Relaxed surfaces of Re3C2Tc (P-3m1)

Miller indices refer to the conventional cell with roughly a = 2.8 Å, c = 19.7 Å. A slab's termination, or an adsorbate's site, needn't be the most stable one. Unless it was free, the lattice is the bulk crystal's, which may come from another functional.

A (10-10) slab with Re6Tc4 beyond the crystal's formula (16 C, 30 Re and 12 Tc atoms), relaxed in r2SCAN:
58
Lattice="2.8423 0 0 0 19.6456 0 0 0 28.4684" pbc="T T F"
Tc 0 17.163 8.194
Re 0 0.99 9.009
Tc 0 3.888 9.023
Re 0 10.843 9.023
Re 0 13.756 9.021
C 1.421 2.427 9.568
C 1.421 12.3 9.559
Re 1.421 18.581 9.746
Re 1.421 5.955 9.783
Re 1.421 8.77 9.765
Tc 1.421 15.781 9.757
Re 1.421 1.106 11.348
Tc 1.421 3.861 11.325
C 1.421 7.363 11.331
Re 1.421 10.877 11.326
Re 1.421 13.644 11.347
C 1.421 17.192 11.372
C 0 2.462 12.179
Re 0 5.977 12.186
Re 0 8.752 12.181
C 0 12.278 12.179
Tc 0 15.799 12.195
Re 0 18.573 12.193
Re 0 1.073 13.829
Tc 0 3.85 13.834
C 0 7.364 13.822
Re 0 10.886 13.83
Re 0 13.673 13.831
C 0 17.189 13.835
C 1.421 2.456 14.634
Re 1.421 5.972 14.638
Re 1.421 8.76 14.638
C 1.421 12.281 14.646
Tc 1.421 15.796 14.634
Re 1.421 18.572 14.64
Re 1.421 1.073 16.276
Tc 1.421 3.847 16.274
C 1.421 7.368 16.29
Re 1.421 10.894 16.288
Re 1.421 13.669 16.283
C 1.421 17.183 16.289
C 0 2.453 17.097
Re 0 6.002 17.122
Re 0 8.768 17.142
C 0 12.283 17.137
Tc 0 15.784 17.144
Re 0 18.539 17.121
Re 0 1.064 18.723
Tc 0 3.865 18.711
Re 0 10.875 18.704
Re 0 13.691 18.686
C 0 7.345 18.91
C 0 17.218 18.901
Re 1.421 5.89 19.447
Re 1.421 8.803 19.446
Tc 1.421 15.757 19.445
Re 1.421 18.656 19.46
Tc 1.421 2.482 20.274

A (10-10) slab with Re3Tc3 beyond the crystal's formula (18 C, 30 Re and 12 Tc atoms), relaxed in r2SCAN:
60
Lattice="2.8423 0 0 0 19.6456 0 0 0 28.4684" pbc="T T F"
Tc 0 15.765 7.525
C 0 17.137 8.9
Re 0 1.053 9.033
Tc 0 3.929 9.001
Re 0 10.861 9.02
Re 0 13.714 8.963
C 1.421 2.481 9.528
C 1.421 12.279 9.564
Re 1.421 18.551 9.681
Re 1.421 5.974 9.779
Re 1.421 8.768 9.766
Tc 1.421 15.803 9.821
Re 1.421 1.09 11.327
Tc 1.421 3.854 11.313
C 1.421 7.369 11.337
Re 1.421 10.883 11.33
Re 1.421 13.665 11.363
C 1.421 17.189 11.397
C 0 2.456 12.164
Re 0 5.981 12.179
Re 0 8.759 12.179
C 0 12.289 12.179
Tc 0 15.794 12.233
Re 0 18.57 12.169
Re 0 1.07 13.82
Tc 0 3.844 13.812
C 0 7.365 13.817
Re 0 10.886 13.829
Re 0 13.671 13.841
C 0 17.204 13.844
C 1.421 2.442 14.624
Re 1.421 5.974 14.628
Re 1.421 8.759 14.639
Re 1.421 18.576 14.648
C 1.421 12.28 14.651
Tc 1.421 15.801 14.657
Tc 1.421 3.851 16.235
Re 1.421 1.076 16.299
C 1.421 7.356 16.29
Re 1.421 10.887 16.289
Re 1.421 13.664 16.29
C 1.421 17.19 16.304
C 0 2.457 17.072
Re 0 5.98 17.105
Re 0 8.762 17.138
C 0 12.277 17.131
Re 0 18.556 17.142
Tc 0 15.792 17.155
Tc 0 3.843 18.648
Re 0 10.878 18.703
Re 0 13.672 18.689
Re 0 1.094 18.788
C 0 7.366 18.904
C 0 17.165 18.94
Re 1.421 8.784 19.448
Re 1.421 18.592 19.435
Re 1.421 5.931 19.505
Tc 1.421 15.716 19.468
C 1.421 2.509 19.568
Tc 1.421 3.88 20.943

A (10-10) slab with Re6Tc2 beyond the crystal's formula (16 C, 30 Re and 10 Tc atoms), relaxed in r2SCAN:
56
Lattice="2.8423 0 0 0 19.6456 0 0 0 25.1865" pbc="T T F"
Re 1.421 1.011 7.389
Tc 1.421 3.905 7.391
Re 1.421 10.818 7.387
Re 1.421 13.731 7.405
C 0 2.452 7.884
C 0 12.277 7.86
Re 0 8.756 8.139
Tc 0 15.788 8.133
Re 0 18.598 8.148
Re 0 5.961 8.161
Re 0 1.082 9.698
Tc 0 3.836 9.695
C 0 7.358 9.714
Re 0 10.889 9.691
Re 0 13.661 9.691
C 0 17.193 9.692
C 1.421 2.458 10.536
Re 1.421 8.752 10.548
C 1.421 12.284 10.527
Tc 1.421 15.806 10.535
Re 1.421 18.571 10.547
Re 1.421 5.973 10.553
Re 1.421 1.076 12.189
Tc 1.421 3.843 12.197
C 1.421 7.356 12.191
Re 1.421 10.888 12.185
Re 1.421 13.676 12.183
C 1.421 17.193 12.179
C 0 2.453 13.007
Re 0 5.969 13.004
Re 0 8.758 13.001
C 0 12.29 12.995
Tc 0 15.803 12.99
Re 0 18.57 12.997
Re 0 1.075 14.64
Re 0 10.894 14.639
Re 0 13.672 14.634
Tc 0 3.84 14.652
C 0 7.361 14.66
C 0 17.188 14.65
C 1.421 2.453 15.495
Re 1.421 5.984 15.496
Re 1.421 8.757 15.496
C 1.421 12.288 15.473
Tc 1.421 15.809 15.491
Re 1.421 18.564 15.489
Re 1.421 1.048 17.038
Re 1.421 10.89 17.047
Re 1.421 13.685 17.025
Tc 1.421 3.858 17.054
C 1.421 7.369 17.326
C 1.421 17.193 17.303
Re 0 5.915 17.781
Re 0 8.828 17.799
Tc 0 15.74 17.796
Re 0 18.634 17.797

A (10-10) slab with Re12Tc4 beyond the crystal's formula (32 C, 60 Re and 20 Tc atoms), relaxed in r2SCAN:
112
Lattice="5.6846 0 0 0 19.6456 0 0 0 25.1865" pbc="T T F"
C 5.682 2.376 6.744
C 0.006 12.356 6.732
Tc 1.364 3.806 7.44
Tc 4.315 3.765 7.419
C 4.251 7.354 7.427
Re 1.37 10.938 7.442
Re 4.325 10.981 7.434
Re 1.379 1.047 7.464
Re 4.303 1.024 7.47
Re 1.38 13.704 7.474
Re 4.314 13.72 7.485
C 2.842 2.441 7.999
C 2.845 12.31 8.023
Re 2.847 5.981 8.083
Re 5.678 5.966 8.1
Re 2.861 8.773 8.073
Re 5.673 8.772 8.087
Tc 0.024 15.809 8.179
Tc 2.844 15.907 8.228
Re 2.822 18.504 8.217
Re 0.017 18.56 8.17
Re 0.003 1.029 9.737
Re 2.841 1.09 9.742
Tc 2.852 3.831 9.716
Tc 5.666 3.846 9.696
C 0.02 7.364 9.693
C 2.834 7.363 9.695
Re 2.85 10.911 9.732
Re 5.674 10.895 9.702
Re 0.01 13.712 9.739
Re 2.843 13.672 9.754
C 0.001 17.196 9.756
C 1.398 2.47 10.54
C 4.282 2.459 10.542
Re 1.423 5.975 10.508
Re 4.266 5.977 10.518
Re 1.423 8.758 10.514
Re 4.27 8.763 10.522
Tc 1.426 15.785 10.546
Tc 4.262 15.779 10.542
Re 1.437 18.589 10.538
Re 4.244 18.584 10.533
C 1.403 12.283 10.551
C 4.283 12.291 10.555
C 1.434 17.193 12.143
C 4.253 17.196 12.142
Re 1.422 1.076 12.198
Re 4.263 1.073 12.202
Tc 1.421 3.841 12.187
Tc 4.26 3.844 12.201
C 1.421 7.359 12.167
C 4.264 7.354 12.161
Re 1.419 10.888 12.203
Re 4.264 10.889 12.206
Re 1.422 13.677 12.217
Re 4.264 13.673 12.217
C 2.853 2.45 13.044
C 5.672 2.452 13.043
Re 2.841 5.972 12.97
Re 5.684 5.969 12.969
Re 0.002 8.757 12.983
Re 2.841 8.757 12.98
C 0 12.287 13.019
C 2.841 12.292 13.026
Tc 0 15.804 12.999
Tc 2.846 15.802 12.985
Re 0 18.569 12.989
Re 2.843 18.572 12.985
Re 5.669 1.057 14.648
Tc 2.844 3.867 14.645
Tc 5.68 3.861 14.64
C 0.018 7.363 14.636
C 2.823 7.355 14.631
C 0.023 17.176 14.646
C 2.824 17.187 14.645
Re 2.862 1.061 14.653
Re 2.836 10.882 14.665
Re 5.682 10.888 14.672
Re 2.84 13.669 14.669
Re 5.683 13.67 14.678
C 1.42 2.45 15.431
Re 1.411 5.934 15.448
Re 4.263 5.974 15.432
Re 1.418 18.616 15.449
Re 4.265 18.555 15.445
Re 4.256 8.735 15.455
Re 1.431 8.75 15.485
C 1.401 12.281 15.493
C 4.272 12.283 15.491
Tc 1.439 15.799 15.491
Tc 4.254 15.815 15.471
Re 1.405 1.086 17.016
Re 4.283 1.142 16.969
Tc 4.262 3.738 16.958
Tc 1.398 3.837 17.008
Re 1.433 10.874 17.099
Re 4.245 10.872 17.113
Re 1.427 13.679 17.086
Re 4.259 13.665 17.103
C 4.261 7.336 17.163
C 4.263 17.204 17.188
Re 0.041 5.942 17.712
Re 2.792 5.926 17.701
Re 0.051 8.708 17.744
Tc 0.057 15.839 17.747
Re 0.042 18.599 17.723
Re 2.802 18.621 17.717
Re 2.781 8.665 17.752
C 2.855 12.292 17.76
Tc 2.791 15.88 17.768
C 1.424 17.269 18.443
C 1.415 7.289 18.455
